Relaxed structures: I213 Hg3S2Cl2(100) on F-43m CdSe(100)

1 cell of Hg3S2Cl2(100) on 4 of CdSe(100), with [010] along [01-1]; the film is strained by −3.7% and −3.7% in the plane and +5.8% along its normal. The learned potential PET-MAD placed the film on the substrate, for up to three pairs of terminations. DFT then relaxed up to 6 Å on each side of the interface, with the rest of the substrate held and the rest of the film rigid, and the same atoms of each slab alone.

The interface (32 Cd, 20 Cl, 30 Hg, 20 S and 32 Se atoms), relaxed in r2SCAN+rVV10:
134
Lattice="0 8.6421 0 -8.6421 0 0 0 0 60.48" pbc="T T F"
Cd -4.329 4.314 7.323
Cd -0.008 8.635 7.323
Se -2.452 -0.001 7.441
Se -6.773 4.32 7.441
Se -1.885 4.318 7.441
Se -6.206 8.639 7.441
Cd -6.486 2.158 8.998
Cd -2.165 2.159 9.001
Cd -6.486 6.48 9.001
Cd -2.165 6.479 8.998
Se -0.004 2.148 10.548
Se -4.327 2.174 10.549
Se -4.325 6.469 10.548
Se -0.006 6.495 10.549
Cd -4.321 0 12.065
Cd 0 0 12.065
Cd -4.321 4.321 12.065
Cd 0 4.321 12.065
Se -6.482 0 13.593
Se -2.16 0 13.593
Se -6.482 4.321 13.593
Se -2.16 4.321 13.593
Cd -6.482 2.16 15.121
Cd -2.16 2.16 15.121
Cd -6.482 6.482 15.121
Cd -2.16 6.482 15.121
Se -4.321 2.16 16.648
Se 0 2.16 16.648
Se -4.321 6.482 16.648
Se 0 6.482 16.648
Cd -4.321 0 18.176
Cd 0 0 18.176
Cd -4.321 4.321 18.176
Cd 0 4.321 18.176
Se -6.482 0 19.704
Se -2.16 0 19.704
Se -6.482 4.321 19.704
Se -2.16 4.321 19.704
Cd -6.482 2.16 21.231
Cd -2.16 2.16 21.231
Cd -6.482 6.482 21.231
Cd -2.16 6.482 21.231
Se -4.321 2.16 22.759
Se 0 2.16 22.759
Se -4.321 6.482 22.759
Se 0 6.482 22.759
Cd -4.321 0 24.287
Cd 0 0 24.287
Cd -4.321 4.321 24.287
Cd 0 4.321 24.287
Se -2.176 0.015 25.819
Se -6.499 4.322 25.809
Se -2.144 4.313 25.819
Se -6.464 8.638 25.809
Cd -6.475 6.48 27.289
Cd -2.158 6.485 27.283
Cd -6.481 2.158 27.388
Cd -2.161 2.164 27.435
Se -8.623 1.554 28.798
Se -4.341 2.775 28.795
Se -8.636 6.29 28.859
Se -4.319 6.685 28.862
Cd -4.35 0.503 29.844
Cd -8.607 3.83 29.839
Hg -0.111 7.069 31.247
Hg -4.202 5.905 31.25
Cl -2.303 0.161 31.391
Cl -2.013 4.169 31.387
Cl -6.288 0.042 31.534
Cl -6.67 4.293 31.531
Hg -6.48 2.168 33.461
S -4.109 6.173 33.702
S -0.207 6.807 33.699
S -0.225 1.996 33.806
S -4.094 2.342 33.805
Hg -0.565 4.41 33.816
Hg -3.752 8.57 33.82
Hg -6.479 6.49 34.053
Cl -6.643 4.362 36.003
Cl -6.317 8.621 36.003
Hg -8.624 1.705 36.188
Hg -4.332 2.639 36.186
Cl -2.321 0.01 36.31
Cl -1.992 4.334 36.31
Hg -2.157 6.493 38.076
Hg -4.865 0.013 38.537
Hg -8.092 4.332 38.539
S -4.543 6.266 38.49
S -8.413 6.721 38.492
S -8.414 1.944 38.587
S -4.543 2.403 38.585
Hg -2.157 2.172 39
Cl -2.007 4.368 40.767
Cl -2.303 8.621 40.768
Hg -4.317 6.023 40.91
Hg -8.637 6.966 40.913
Cl -6.622 4.365 41.051
Cl -6.33 8.62 41.056
Hg -6.478 2.172 42.822
S -0.222 1.945 43.236
S -4.092 2.4 43.239
Hg -3.771 0.011 43.286
Hg -0.544 4.334 43.283
S -4.093 6.265 43.333
S -0.222 6.724 43.332
Hg -6.478 6.494 43.747
Cl -6.328 0.046 45.513
Cl -6.623 4.3 45.515
Hg -8.638 1.702 45.657
Hg -4.316 2.645 45.659
Cl -2.301 0.043 45.797
Cl -2.009 4.298 45.803
Hg -2.157 6.493 47.569
Hg -4.865 0.013 48.03
Hg -8.092 4.332 48.032
S -4.543 6.266 47.983
S -8.413 6.721 47.985
S -8.414 1.944 48.08
S -4.543 2.403 48.078
Hg -2.158 2.171 48.477
Cl -1.979 4.362 50.275
Cl -2.339 8.618 50.271
Hg -4.252 5.952 50.375
Hg -0.056 7.038 50.375
Cl -6.625 4.408 50.661
Cl -6.326 8.578 50.657
Hg -3.864 0.121 52.742
Hg -0.454 4.224 52.737
S -4.089 6.338 52.814
Hg -6.477 6.486 52.82
S -0.223 6.647 52.812
Hg -6.476 2.171 52.989
S -0.173 1.942 53.118
S -4.135 2.404 53.105

The strained slab of I213 Hg3S2Cl2(100) alone (20 Cl, 30 Hg and 20 S atoms), relaxed in r2SCAN+rVV10:
70
Lattice="0 8.6421 0 -8.6421 0 0 0 0 35.84" pbc="T T F"
Cl -2.017 4.25 6.832
Cl -2.671 8.18 7.085
Cl -6.682 8.581 7.34
Cl -6.254 4.513 7.619
Hg -0.36 8.077 7.644
Hg -3.684 5.214 8.176
Hg -6.446 2.292 9.192
Hg -0.558 4.35 9.544
S -0.192 1.975 9.606
S -4.049 2.343 9.665
Hg -3.859 8.607 9.837
S -0.387 6.69 9.901
Hg -6.661 6.486 10.1
S -4.262 6.296 10.243
Cl -6.327 0.127 11.915
Cl -6.687 4.189 11.883
Hg -8.62 1.738 12.056
Hg -4.307 2.671 12.083
Cl -1.976 4.26 12.232
Cl -2.294 0.104 12.269
Hg -2.155 6.498 13.978
Hg -4.863 0.018 14.439
Hg -8.09 4.337 14.441
S -4.541 6.271 14.392
S -8.411 6.726 14.394
S -8.412 1.948 14.488
S -4.542 2.408 14.487
Hg -2.156 2.177 14.902
Cl -2.005 4.372 16.668
Cl -2.301 8.626 16.67
Hg -4.315 6.027 16.812
Hg -8.636 6.97 16.814
Cl -6.62 4.369 16.953
Cl -6.328 8.624 16.958
Hg -6.476 2.177 18.724
S -0.22 1.95 19.138
S -4.09 2.405 19.14
Hg -3.769 0.016 19.188
Hg -0.542 4.339 19.185
S -4.091 6.27 19.235
S -0.221 6.729 19.234
Hg -6.477 6.498 19.649
Cl -6.326 0.051 21.415
Cl -6.622 4.305 21.417
Hg -8.636 1.706 21.558
Hg -4.315 2.649 21.561
Cl -2.299 0.048 21.699
Cl -2.007 4.303 21.704
Hg -2.155 6.498 23.471
Hg -4.863 0.018 23.932
Hg -8.09 4.337 23.934
S -4.541 6.271 23.885
S -8.411 6.726 23.887
S -8.412 1.948 23.982
S -4.542 2.408 23.98
Hg -2.156 2.175 24.379
Cl -1.978 4.367 26.177
Cl -2.337 8.623 26.173
Hg -4.251 5.957 26.277
Hg -0.054 7.042 26.277
Cl -6.623 4.413 26.563
Cl -6.325 8.582 26.559
Hg -3.862 0.126 28.644
Hg -0.452 4.229 28.639
S -4.088 6.342 28.716
Hg -6.476 6.491 28.722
S -0.221 6.652 28.714
Hg -6.475 2.176 28.891
S -0.172 1.947 29.02
S -4.133 2.409 29.006

The interface (32 Cd, 20 Cl, 30 Hg, 20 S and 32 Se atoms), relaxed in r2SCAN+rVV10:
134
Lattice="0 8.6421 0 -8.6421 0 0 0 0 60.48" pbc="T T F"
Cd -4.329 4.314 7.122
Cd -0.008 8.635 7.122
Se -2.452 -0.001 7.24
Se -6.773 4.32 7.24
Se -1.885 4.318 7.24
Se -6.206 8.639 7.24
Cd -6.486 2.158 8.796
Cd -2.165 2.159 8.8
Cd -6.486 6.48 8.8
Cd -2.165 6.479 8.796
Se -0.004 2.148 10.347
Se -4.327 2.174 10.347
Se -4.325 6.469 10.347
Se -0.006 6.495 10.347
Cd -4.321 0 11.864
Cd 0 0 11.864
Cd -4.321 4.321 11.864
Cd 0 4.321 11.864
Se -6.482 0 13.392
Se -2.16 0 13.392
Se -6.482 4.321 13.392
Se -2.16 4.321 13.392
Cd -6.482 2.16 14.919
Cd -2.16 2.16 14.919
Cd -6.482 6.482 14.919
Cd -2.16 6.482 14.919
Se -4.321 2.16 16.447
Se 0 2.16 16.447
Se -4.321 6.482 16.447
Se 0 6.482 16.447
Cd -4.321 0 17.975
Cd 0 0 17.975
Cd -4.321 4.321 17.975
Cd 0 4.321 17.975
Se -6.482 0 19.503
Se -2.16 0 19.503
Se -6.482 4.321 19.503
Se -2.16 4.321 19.503
Cd -6.482 2.16 21.03
Cd -2.16 2.16 21.03
Cd -6.482 6.482 21.03
Cd -2.16 6.482 21.03
Se -4.321 2.16 22.558
Se 0 2.16 22.558
Se -4.321 6.482 22.558
Se 0 6.482 22.558
Cd -4.321 0 24.086
Cd 0 0 24.086
Cd -4.321 4.321 24.086
Cd 0 4.321 24.086
Se -6.482 4.374 25.617
Se -2.161 4.366 25.599
Se -6.481 8.586 25.619
Se -2.159 8.586 25.6
Cd -6.487 2.161 27.037
Cd -2.159 2.156 27.02
Cd -2.16 6.475 27.215
Cd -6.473 6.479 27.255
Se -4.317 2.096 28.536
Se -0.008 2.206 28.543
Se -4.299 6.443 28.776
Se -0.014 6.487 28.769
Cd -4.155 0.078 30.241
Hg -0.395 0.18 30.157
Hg -3.916 4.09 30.172
Cd -0.163 4.216 30.252
S -6.455 0.202 31.427
S -6.503 4.092 31.429
Hg -6.476 6.468 31.507
S -2.213 0.211 31.814
S -2.103 4.107 31.829
Hg -2.16 6.481 32.149
Cl -4.478 6.413 33.723
Cl -8.481 6.528 33.721
Hg -6.088 0.211 33.869
Hg -6.872 4.085 33.87
Cl -8.592 1.97 33.965
Cl -4.367 2.324 33.965
Hg -2.159 2.147 35.74
S -1.936 4.533 36.177
Hg -4.32 4.856 36.219
Hg -8.639 8.083 36.222
S -2.381 8.402 36.179
S -6.709 4.535 36.268
S -6.25 8.405 36.269
Hg -6.479 2.148 36.683
Cl -0.032 1.998 38.449
Cl -4.285 2.294 38.451
Hg -1.687 4.308 38.593
Hg -2.63 8.629 38.595
Cl -4.284 6.321 38.739
Cl -0.029 6.613 38.733
Hg -6.479 6.469 40.505
S -6.252 0.213 40.919
S -6.707 4.083 40.921
S -2.388 0.213 41.014
Hg -8.641 0.535 40.966
Hg -4.317 3.762 40.968
S -1.929 4.084 41.016
Hg -2.158 6.47 41.429
Cl -4.353 6.319 43.196
Cl -8.606 6.615 43.197
Hg -6.951 4.308 43.342
Hg -6.008 8.629 43.339
Cl -8.605 2 43.485
Cl -4.35 2.292 43.48
Hg -2.157 2.148 45.252
S -1.931 4.534 45.665
Hg -4.32 4.856 45.713
Hg -8.639 8.083 45.715
S -2.385 8.404 45.668
S -6.709 4.535 45.761
S -6.25 8.405 45.762
Hg -6.479 2.148 46.176
Cl -0.032 1.998 47.942
Cl -4.285 2.294 47.944
Hg -1.654 4.299 48.072
Hg -2.61 8.62 48.099
Cl -4.229 6.335 48.234
Cl -0.143 6.685 48.273
S -6.682 4.295 49.967
Hg -6.481 6.692 50.048
S -6.296 0.404 50.318
Hg -4.371 3.87 50.338
S -1.99 4.055 50.493
S -2.366 0.197 50.55
Hg -8.638 0.577 50.635
Hg -2.035 6.452 50.988
Hg -7.782 3.723 52.027
Hg -4.889 0.378 52.572
Cl -8.502 6.279 52.599
Cl -4.361 6.71 52.878
Cl -4.78 2.69 53.102
Cl -0.13 2.034 53.333

The strained slab of I213 Hg3S2Cl2(100) alone (20 Cl, 30 Hg and 20 S atoms), relaxed in r2SCAN+rVV10:
70
Lattice="0 8.6421 0 -8.6421 0 0 0 0 35.84" pbc="T T F"
S -2.409 0.166 6.897
S -1.911 4.119 6.893
Hg -2.16 6.463 7.019
S -6.334 0.209 7.126
S -6.628 4.08 7.124
Hg -6.481 6.466 7.118
Hg -0.115 0.41 7.206
Hg -4.206 3.877 7.202
Cl -4.404 6.324 9.315
Cl -8.559 6.608 9.314
Hg -5.941 0.06 9.558
Hg -7.018 4.231 9.557
Cl -8.606 1.96 9.693
Cl -4.354 2.331 9.693
Hg -2.159 2.144 11.468
S -1.932 4.534 11.868
Hg -4.319 4.854 11.903
Hg -8.637 8.081 11.905
S -2.382 8.397 11.87
S -6.708 4.533 11.951
S -6.249 8.403 11.952
Hg -6.478 2.147 12.366
Cl -0.031 1.996 14.132
Cl -4.284 2.292 14.134
Hg -1.686 4.306 14.276
Hg -2.629 8.627 14.278
Cl -4.282 6.32 14.422
Cl -0.028 6.612 14.417
Hg -6.477 6.467 16.188
S -6.25 0.211 16.602
Hg -8.639 0.533 16.649
S -6.705 4.081 16.604
S -2.387 0.212 16.698
Hg -4.316 3.76 16.651
S -1.928 4.082 16.699
Hg -2.156 6.468 17.113
Cl -4.352 6.317 18.879
Cl -8.605 6.613 18.881
Hg -6.95 4.306 19.025
Hg -6.007 8.627 19.022
Cl -8.604 1.998 19.168
Cl -4.349 2.291 19.163
Hg -2.156 2.146 20.935
S -1.929 4.532 21.349
S -6.708 4.533 21.444
Hg -4.319 4.854 21.396
Hg -8.637 8.081 21.398
S -6.249 8.403 21.446
S -2.384 8.402 21.351
Hg -6.478 2.147 21.859
Cl -0.031 1.996 23.625
Cl -4.284 2.292 23.627
Hg -1.652 4.298 23.755
Hg -2.608 8.619 23.782
Cl -4.228 6.334 23.917
Cl -0.141 6.683 23.956
S -6.681 4.294 25.65
Hg -6.479 6.69 25.732
S -6.294 0.403 26.001
Hg -4.369 3.869 26.022
S -2.365 0.195 26.234
S -1.988 4.054 26.176
Hg -8.637 0.576 26.318
Hg -2.034 6.45 26.671
Hg -7.781 3.722 27.71
Hg -4.888 0.376 28.256
Cl -8.501 6.277 28.282
Cl -4.36 6.709 28.561
Cl -4.779 2.689 28.785
Cl -0.129 2.033 29.017

The interface (32 Cd, 20 Cl, 30 Hg, 20 S and 32 Se atoms), relaxed in r2SCAN+rVV10:
134
Lattice="0 8.6421 0 -8.6421 0 0 0 0 61.44" pbc="T T F"
Se -6.499 4.314 6.742
Se -2.178 8.635 6.742
Cd -2.158 1.644 8.616
Cd -6.486 2.676 8.626
Cd -6.479 5.965 8.616
Cd -2.165 6.997 8.626
Se -4.322 2.162 10.072
Se -0.007 2.163 10.079
Se -4.329 6.485 10.079
Se -0.001 6.483 10.072
Cd -8.619 0.001 11.619
Cd -4.342 0.005 11.622
Cd -4.298 4.322 11.619
Cd -0.021 4.327 11.622
Se -6.482 0 13.14
Se -2.16 0 13.14
Se -6.482 4.321 13.14
Se -2.16 4.321 13.14
Cd -6.482 2.16 14.668
Cd -2.16 2.16 14.668
Cd -6.482 6.482 14.668
Cd -2.16 6.482 14.668
Se -4.321 2.16 16.196
Se 0 2.16 16.196
Se -4.321 6.482 16.196
Se 0 6.482 16.196
Cd -4.321 0 17.724
Cd 0 0 17.724
Cd -4.321 4.321 17.724
Cd 0 4.321 17.724
Se -6.482 0 19.251
Se -2.16 0 19.251
Se -6.482 4.321 19.251
Se -2.16 4.321 19.251
Cd -6.482 2.16 20.779
Cd -2.16 2.16 20.779
Cd -6.482 6.482 20.779
Cd -2.16 6.482 20.779
Se -4.321 2.16 22.307
Se 0 2.16 22.307
Se -4.321 6.482 22.307
Se 0 6.482 22.307
Cd -4.321 0 23.834
Cd 0 0 23.834
Cd -4.321 4.321 23.834
Cd 0 4.321 23.834
Se -6.482 0 25.362
Se -2.16 0 25.362
Se -6.482 4.321 25.362
Se -2.16 4.321 25.362
Cd -6.561 2.165 26.879
Cd -2.1 2.155 26.88
Cd -6.544 6.484 26.87
Cd -2.094 6.493 26.904
Se -4.333 2.005 28.288
Se -4.34 6.409 28.307
Se -0.009 2.195 28.505
Se -8.612 6.571 28.507
Cd -4.318 4.152 29.698
Cd -4.348 8.523 29.858
Cd -0.122 4.374 30.003
Cd -8.508 0.085 30.123
Cl -6.437 4.063 31.136
Cl -2.205 0.126 31.159
Se -2.388 5.016 31.207
Se -6.309 8.423 31.592
Hg -6.188 1.832 33.023
Cl -0.303 1.48 33.431
Hg -2.256 4.037 33.429
Cl -8.333 5.471 33.435
Hg -8.617 7.689 34.856
Hg -5.906 5.448 35.101
S -5.923 3.048 35.176
S -2.387 7.445 35.347
S -6.18 7.832 35.313
Hg -2.57 1.177 35.635
Hg -8.341 3.209 35.724
S -2.184 3.528 35.775
Cl -8.351 5.481 37.505
Cl -0.06 1.071 37.563
Hg -2.127 7.027 37.734
Hg -6.426 7.942 37.723
Cl -4.482 5.423 37.873
Cl -4.133 1.017 37.993
Hg -4.266 3.231 39.628
S -6.652 3.004 40.042
S -1.88 3.459 40.044
Hg -1.559 1.07 40.091
Hg -6.974 5.393 40.089
S -1.881 7.324 40.139
S -6.653 7.783 40.138
Hg -4.267 7.552 40.553
Cl -4.116 1.105 42.319
Cl -4.412 5.359 42.321
Hg -6.426 2.76 42.462
Hg -2.105 3.703 42.465
Cl -0.089 1.102 42.603
Cl -8.44 5.357 42.608
Hg -8.587 7.552 44.375
Hg -2.653 1.072 44.836
Hg -5.88 5.391 44.838
S -2.331 7.325 44.789
S -6.201 7.78 44.791
S -6.202 3.003 44.886
S -2.332 3.462 44.884
Hg -8.588 3.231 45.299
Cl -0.091 1.038 47.067
Cl -8.438 5.426 47.066
Hg -2.105 7.082 47.209
Hg -6.426 8.024 47.211
Cl -4.41 5.423 47.35
Cl -4.119 1.036 47.355
Hg -4.266 3.231 49.121
S -6.652 3.004 49.535
S -1.88 3.459 49.538
Hg -1.559 1.07 49.585
Hg -6.974 5.393 49.582
S -1.881 7.324 49.632
S -6.653 7.783 49.631
Hg -4.268 7.551 50.03
Cl -4.089 1.1 51.827
Cl -4.448 5.356 51.823
Hg -6.362 2.69 51.927
Hg -2.165 3.776 51.928
Cl -0.092 1.146 52.213
Cl -8.436 5.315 52.21
Hg -2.563 0.962 54.29
Hg -5.974 5.501 54.294
S -6.199 3.075 54.367
Hg -8.587 3.224 54.372
S -2.332 3.385 54.365
Hg -8.586 7.551 54.542
S -2.283 7.322 54.671
S -6.244 7.784 54.657
